Relaxed crystal structures

Ir2TaO6 (P42/mnm), relaxed in r2SCAN:
{"group": "P4_2/mnm", "cell": {"a": 4.656, "c": 9.232}, "sites": [["Ta", "2a", 0, 0, 0], ["Ir", "4e", 0, 0, 0.3304], ["O", "4f", 0.3059, 0.3059, 0], ["O", "8j", 0.3008, 0.3008, 0.3392]]}

IrMo2O6 (P42/mnm), relaxed in r2SCAN:
{"group": "P4_2/mnm", "cell": {"a": 4.778, "c": 8.632}, "sites": [["Ir", "2a", 0, 0, 0], ["Mo", "4e", 0, 0, 0.3485], ["O", "4f", 0.2845, 0.2845, 0], ["O", "8j", 0.2918, 0.2918, 0.329]]}

Sm2Ir2O7 (Fd-3m), relaxed in r2SCAN:
{"group": "Fd-3m", "origin": 2, "cell": {"a": 10.301}, "sites": [["Sm", "16d", 0.5, 0.5, 0.5], ["Ir", "16c", 0, 0, 0], ["O", "48f", 0.3338, 0.125, 0.125], ["O", "8b", 0.375, 0.375, 0.375]]}
